Relaxed surfaces of Sc3Hf2N4 (C2/m)

Miller indices refer to the conventional cell with roughly a = 10.7 Å, b = 3.2 Å, c = 7.9 Å, beta = 120.3°. A slab's termination, or an adsorbate's site, needn't be the most stable one. Unless it was free, the lattice is the bulk crystal's, which may come from another functional.

A (31-2) slab (10 Hf, 20 N and 15 Sc atoms), relaxed in r2SCAN:
45
Lattice="7.0647 0 0 -0.0775 7.1762 0 0 0 24.2495" pbc="T T F"
N 2.128 0.715 7.506
N 6.284 2.171 7.584
Sc 1.299 2.866 7.65
Sc 5.664 4.367 7.649
N 0.676 5.049 7.574
Hf 2.668 5.871 7.551
N 4.8 6.491 7.577
Sc 7.046 0.024 7.672
Hf 4.281 1.357 7.691
N 0.004 0.012 9.838
Hf 2.069 0.745 9.801
N 4.214 1.429 9.824
N 1.38 2.881 9.833
N 5.571 4.32 9.821
Sc 6.34 2.147 9.867
Hf 3.534 3.514 9.9
Sc 0.625 5.029 9.866
Sc 4.906 6.472 9.89
Hf 1.343 2.922 12.02
Sc 4.26 1.452 12.123
N 6.35 2.165 12.121
N 3.479 3.605 12.11
Sc 5.602 4.306 12.125
N 0.659 5.006 12.139
N 4.853 6.447 12.129
Sc 6.943 7.159 12.126
Hf 2.795 5.689 12.229
Hf 0.605 5.097 14.35
N 0.001 0.006 14.426
Hf 2.147 0.69 14.448
N 4.212 1.423 14.412
Sc 6.297 2.139 14.359
Sc 3.513 3.582 14.383
N 5.632 4.291 14.428
N 2.758 5.73 14.416
Sc 4.863 6.464 14.383
Hf 7 0.078 16.558
Sc 4.234 1.411 16.578
Sc 5.539 4.244 16.6
Sc 2.84 5.746 16.6
N 2.087 0.72 16.743
N 6.403 2.12 16.673
Hf 1.47 2.74 16.698
N 3.462 3.562 16.675
N 4.919 6.44 16.665

A (31-2) slab with Hf2N2Sc3 beyond the crystal's formula (20 Hf, 38 N and 30 Sc atoms), relaxed in r2SCAN:
88
Lattice="7.1766 0 0 0.1525 14.1286 0 0 0 24.2495" pbc="T T F"
N 0.777 4.931 7.505
N 0.839 11.988 7.497
N 2.173 0.757 7.592
N 6.506 2.188 7.581
Hf 5.917 4.3 7.579
Sc 2.986 5.577 7.649
N 5.123 6.343 7.566
Sc 4.54 8.468 7.643
N 6.586 9.254 7.572
Hf 5.947 11.418 7.595
N 5.174 13.41 7.583
Sc 0.011 0.019 7.678
Sc 4.379 1.368 7.652
Hf 1.386 2.761 7.699
Sc 7.201 7.037 7.663
Hf 1.406 9.949 7.674
Sc 2.999 12.823 7.657
N 0.008 0.006 9.848
N 4.332 1.449 9.825
N 1.455 2.829 9.837
Hf 0.809 4.991 9.79
N 2.938 5.653 9.844
N 0.088 7.053 9.838
N 4.407 8.506 9.814
N 1.54 9.9 9.822
Hf 0.859 12.057 9.808
N 3.014 12.725 9.843
Sc 2.147 0.705 9.875
Sc 6.497 2.089 9.897
Hf 3.549 3.49 9.907
Sc 5.087 6.383 9.857
Sc 2.228 7.768 9.905
Sc 6.582 9.151 9.888
Hf 3.614 10.542 9.879
Sc 5.171 13.466 9.872
Hf 2.984 5.686 12.028
Hf 3.059 12.753 12.017
Sc 7.156 0.044 12.128
N 2.172 0.689 12.12
Sc 4.321 1.417 12.125
N 6.47 2.145 12.129
Sc 1.487 2.789 12.122
N 3.651 3.548 12.125
Sc 7.233 7.104 12.131
N 2.246 7.761 12.114
Sc 4.397 8.481 12.125
N 6.549 9.201 12.135
Sc 1.562 9.858 12.118
N 3.729 10.617 12.099
N 5.143 13.414 12.125
Hf 5.736 4.209 12.232
N 5.065 6.345 12.151
Hf 5.811 11.275 12.221
Sc 6.567 9.193 14.344
Hf 5.246 13.472 14.342
N 0.011 0.004 14.413
Sc 2.145 0.744 14.353
N 4.311 1.384 14.424
Sc 6.495 2.128 14.375
N 1.458 2.827 14.402
Sc 3.624 3.495 14.378
N 5.78 4.237 14.406
Hf 0.759 4.904 14.442
Hf 5.181 6.42 14.371
N 0.078 7.062 14.427
Sc 2.213 7.811 14.361
N 4.388 8.456 14.435
N 1.53 9.909 14.411
Sc 3.708 10.579 14.392
N 5.856 11.309 14.405
Hf 0.809 11.971 14.46
Hf 0.079 0.073 16.55
Sc 4.263 1.465 16.598
Sc 1.455 2.815 16.571
Sc 5.795 4.138 16.592
Hf 0.212 7.013 16.575
Sc 4.255 8.494 16.606
Sc 1.594 9.925 16.587
Sc 5.809 11.385 16.601
N 2.136 0.646 16.668
N 6.469 2.076 16.658
N 3.621 3.552 16.667
Hf 2.848 5.544 16.655
N 2.209 7.708 16.678
N 3.671 10.619 16.684
N 0.841 12.031 16.745
Hf 2.878 12.662 16.67
N 0.78 4.974 16.752

A (31-2) slab with Hf2N2Sc3 beyond the crystal's formula (10 Hf, 18 N and 15 Sc atoms), relaxed in r2SCAN:
43
Lattice="7.0647 0 0 -0.0775 7.1762 0 0 0 24.2495" pbc="T T F"
N 2.136 0.717 7.498
Sc 5.605 4.445 7.644
N 0.657 5.031 7.576
Hf 2.683 5.828 7.625
N 4.815 6.481 7.569
Hf 4.178 1.304 7.684
Sc 1.423 2.916 7.659
Sc -0.046 7.111 7.67
Hf 2.063 0.737 9.793
N 4.224 1.429 9.839
N 5.573 4.312 9.817
N 0.002 0.005 9.852
Sc 6.336 2.134 9.911
N 1.373 2.874 9.859
Hf 3.55 3.494 9.885
Sc 0.61 5.016 9.861
Sc 4.908 6.487 9.893
Hf 1.346 2.921 12.024
Sc 4.256 1.458 12.117
N 6.348 2.163 12.115
N 3.471 3.622 12.112
Sc 5.602 4.306 12.125
N 0.668 4.99 12.138
N 4.855 6.448 12.135
Sc 6.947 7.153 12.133
Hf 2.793 5.69 12.225
Sc 4.867 6.477 14.338
N 7.056 0.006 14.411
N 4.214 1.43 14.397
Sc 6.295 2.125 14.356
Sc 3.529 3.595 14.388
N 5.63 4.299 14.432
Hf 0.588 5.117 14.364
N 2.765 5.738 14.39
Hf 2.153 0.698 14.457
Hf 0.038 0.131 16.566
Sc 4.184 1.501 16.58
Hf 1.456 2.783 16.624
Sc 5.598 4.166 16.605
Sc 2.716 5.695 16.59
N 6.388 2.13 16.68
N 3.481 3.58 16.673
N 2.08 0.718 16.751

A (31-2) slab with Sc6 beyond the crystal's formula (20 Hf, 40 N and 36 Sc atoms), relaxed in r2SCAN:
96
Lattice="10.016 0 0 0.1591 10.1234 0 0 0 26.5226" pbc="T T F"
N 7.086 4.057 7.513
Sc 10.008 0.103 7.646
N 8.006 1.059 7.613
N 1.025 2.046 7.591
N 4.069 3.058 7.595
Sc 5.138 4.989 7.643
Sc 8.197 5.952 7.628
Sc 7.096 9.309 7.643
Sc 3.045 1.139 7.67
Hf 6.066 2.158 7.66
Sc 2.038 3.952 7.668
Hf 9.017 2.95 7.754
Hf 2.158 9.113 9.712
N 2.05 4.092 9.811
Hf 7.078 4.125 9.805
N 5.075 5.113 9.814
N 8.155 6.097 9.8
N 7.093 9.124 9.795
N 0.172 10.088 9.803
N 3.018 0.983 9.858
Sc 8.056 0.996 9.904
Sc 1.033 1.995 9.881
N 9.056 3.027 9.881
Sc 4.033 3.093 9.872
Hf 10.078 4.977 9.907
Sc 3.154 6.093 9.918
Sc 6.101 7.084 9.895
N 4.075 8.145 9.894
Sc 9.099 8.119 9.875
Hf 5.094 9.99 9.914
Hf 3.017 1.087 12.04
Hf 8.109 6.13 12.03
N 5.002 0.039 12.103
Sc 9.975 0.015 12.106
N 8.004 1.021 12.129
N 1.043 2.012 12.125
N 4.054 3.015 12.134
Sc 9.101 3.021 12.135
Sc 2.063 4.055 12.127
Sc 5.065 5.083 12.115
N 10.093 5.079 12.122
N 3.079 6.095 12.109
N 6.134 7.089 12.112
N 9.14 8.1 12.116
Sc 7.144 9.112 12.12
Hf 6.027 1.954 12.227
Hf 1.093 7.009 12.182
Sc 4.163 8.081 12.174
Sc 0.997 2.049 14.349
Hf 4.067 3.121 14.34
Hf 9.149 8.176 14.296
Sc 8.033 1.017 14.402
N 6.036 2.03 14.406
N 9.042 3.041 14.411
N 2.081 4.035 14.413
Sc 0.095 5.047 14.408
N 5.083 5.051 14.401
Sc 3.097 6.075 14.396
N 1.106 7.115 14.388
Sc 6.076 7.109 14.387
N 4.117 8.118 14.398
N 7.173 9.109 14.393
N 0.159 10.091 14.42
Sc 5.201 10.115 14.416
Hf 7.067 4 14.493
Hf 2.143 9.043 14.483
Hf 0.067 0.14 16.609
N 1.085 1.985 16.628
Sc 6.077 2.011 16.648
Sc 9.075 3.046 16.628
Sc 2.006 4.037 16.605
Hf 5.099 5.153 16.615
N 6.12 7.103 16.642
Sc 4.127 8.135 16.642
Sc 7.121 9.134 16.619
N 4.988 0.042 16.72
N 8.083 1.006 16.728
N 7.021 4.033 16.723
N 0.085 5.017 16.709
N 3.11 6.038 16.712
Hf 8.098 6.005 16.717
Sc 1.127 7.037 16.651
N 2.142 9.147 16.665
Hf 3.002 1.017 16.81
Hf 6.159 7.18 18.769
Sc 8.081 0.821 18.88
Sc 6.979 4.178 18.894
Sc 10.039 5.14 18.879
Sc 3.122 6.178 18.855
N 1.091 7.072 18.927
Hf 9.111 7.972 18.863
N 4.135 8.084 18.932
Sc 2.115 8.991 18.853
N 7.171 9.071 18.909
Sc 5.168 10.027 18.876
N 8.09 6.073 19.009

A (31-2) slab with Hf2Sc3 beyond the crystal's formula (20 Hf, 36 N and 30 Sc atoms), relaxed in r2SCAN:
86
Lattice="7.0647 0 0 -0.1549 14.3524 0 0 0 24.2495" pbc="T T F"
N 2.143 0.685 7.475
Sc 5.611 4.517 7.497
N 0.628 5.065 7.516
N 2.042 7.921 7.528
Hf 2.652 5.864 7.598
N 4.794 6.52 7.582
N 6.196 9.352 7.583
N 0.593 12.2 7.575
Hf 2.627 12.998 7.593
N 4.74 13.636 7.563
Sc -0.128 14.247 7.645
Hf 4.193 1.318 7.685
Sc 1.395 2.92 7.655
Sc 6.968 7.231 7.682
Hf 4.181 8.555 7.679
Sc 1.207 10.044 7.652
Sc 5.57 11.521 7.663
Hf 2.078 0.727 9.767
N 4.245 1.418 9.826
N 1.356 2.871 9.836
Hf 3.484 3.463 9.827
Sc 0.72 5.068 9.829
N 6.967 7.194 9.836
Hf 1.975 7.939 9.798
N 4.124 8.613 9.833
N 5.498 11.488 9.846
N -0.145 14.341 9.844
Sc 6.364 2.046 9.897
Sc 4.86 6.531 9.898
Sc 6.253 9.325 9.875
N 1.297 10.057 9.851
Hf 3.445 10.686 9.902
Sc 0.548 12.2 9.875
Sc 4.829 13.651 9.874
Hf 1.342 2.925 12.001
Hf 1.249 10.113 12.044
Sc 5.526 11.484 12.046
Sc 4.254 1.473 12.096
N 6.353 2.163 12.108
N 3.483 3.608 12.085
N 0.665 4.992 12.123
N 4.855 6.445 12.116
Sc 6.947 7.144 12.108
Sc 4.178 8.644 12.142
N 6.271 9.343 12.134
N 3.396 10.795 12.126
N 4.773 13.625 12.141
Sc 5.599 4.303 12.203
Hf 2.811 5.674 12.206
N 0.578 12.18 12.164
Hf 2.719 12.863 12.248
Sc 6.871 14.314 12.154
Hf 0.616 5.102 14.348
N 7.035 0.017 14.424
N 4.206 1.446 14.405
Sc 6.296 2.136 14.376
Sc 3.512 3.587 14.375
N 5.627 4.299 14.404
N 2.764 5.731 14.399
Sc 4.873 6.462 14.375
N -0.063 7.175 14.417
N 4.159 8.593 14.413
Sc 6.266 9.256 14.351
Sc 3.341 10.719 14.42
Hf 0.577 12.325 14.422
N 2.704 12.917 14.413
Sc 4.762 13.741 14.352
Hf 2.137 0.708 14.482
Hf 2.086 7.849 14.451
Hf 0.023 0.117 16.564
Sc 4.189 1.54 16.604
Sc 5.556 4.266 16.587
Sc 2.854 5.743 16.598
Hf 6.945 7.232 16.571
Sc 4.157 8.557 16.568
Sc 2.666 12.867 16.594
N 6.385 2.152 16.687
Hf 1.434 2.79 16.657
N 3.468 3.588 16.675
N 4.93 6.435 16.666
N 2.019 7.866 16.722
N 6.332 9.267 16.668
Hf 1.409 9.924 16.651
N 3.433 10.722 16.733
N 2.073 0.75 16.774
Sc 5.514 11.271 16.753

A (31-2) slab with Hf2N2Sc6 beyond the crystal's formula (18 Hf, 34 N and 30 Sc atoms), relaxed in r2SCAN:
82
Lattice="7.0647 0 0 -0.1549 14.3524 0 0 0 24.2495" pbc="T T F"
N 2.105 0.717 7.524
N 6.28 2.157 7.579
Sc 1.336 2.772 7.615
Sc 5.506 4.177 7.631
Sc -0.02 7.301 7.639
N 6.196 9.38 7.588
N 0.573 12.255 7.604
Hf 2.588 13.045 7.583
N 4.71 13.637 7.588
Sc 7.026 0.007 7.69
Hf 4.259 1.324 7.735
Hf 4.238 8.617 7.703
Sc 1.21 10.183 7.685
Sc 5.554 11.571 7.678
Hf 2.056 0.744 9.822
N 1.374 2.909 9.79
N 5.535 4.332 9.767
N -0.018 7.166 9.789
Hf 2 7.989 9.783
N 4.147 8.582 9.814
N 7.062 0.012 9.855
N 4.198 1.426 9.856
Sc 6.33 2.144 9.864
Hf 3.499 3.509 9.894
Sc 0.6 5.035 9.866
Sc 4.922 6.488 9.893
Sc 6.269 9.335 9.872
N 1.302 10.097 9.874
Hf 3.454 10.7 9.886
N 5.498 11.507 9.853
Sc 0.531 12.212 9.899
Sc 4.828 13.646 9.918
Hf 1.326 2.927 12
Hf 1.267 10.092 12.049
Sc 4.258 1.444 12.122
N 6.342 2.171 12.107
N 3.473 3.601 12.095
Sc 5.593 4.312 12.116
N 0.65 5.009 12.095
N 4.86 6.451 12.111
Sc 6.945 7.158 12.129
Sc 4.181 8.629 12.12
N 6.266 9.336 12.138
Sc 5.532 11.475 12.133
N 4.783 13.616 12.142
Sc 6.868 14.343 12.127
Hf 2.794 5.695 12.2
N 3.411 10.778 12.155
N 0.588 12.186 12.155
Hf 2.735 12.86 12.25
Sc 6.298 2.141 14.331
N 0.017 0.009 14.394
Hf 2.16 0.691 14.428
N 4.219 1.423 14.395
Sc 3.53 3.576 14.35
N 5.628 4.281 14.396
Hf 0.607 5.087 14.364
N 2.759 5.69 14.376
Sc 4.856 6.452 14.377
N 6.979 7.205 14.435
Sc 6.203 9.3 14.356
Sc 3.46 10.752 14.384
Hf 0.561 12.278 14.356
Sc 4.796 13.644 14.385
Hf 2.061 7.799 14.467
N 4.079 8.621 14.46
N 5.59 11.455 14.482
N 2.687 12.878 14.459
Hf 7.022 0.111 16.514
Hf 6.887 7.17 16.547
Sc 4.255 1.428 16.56
N 3.488 3.533 16.645
Sc 5.571 4.216 16.571
Sc 2.851 5.604 16.565
Sc 4.081 8.487 16.61
Sc 5.62 11.61 16.618
Sc 2.725 13.016 16.634
N 2.111 0.718 16.726
N 6.415 2.15 16.662
Hf 1.473 2.742 16.666
N 4.93 6.407 16.662
N 4.845 13.631 16.67
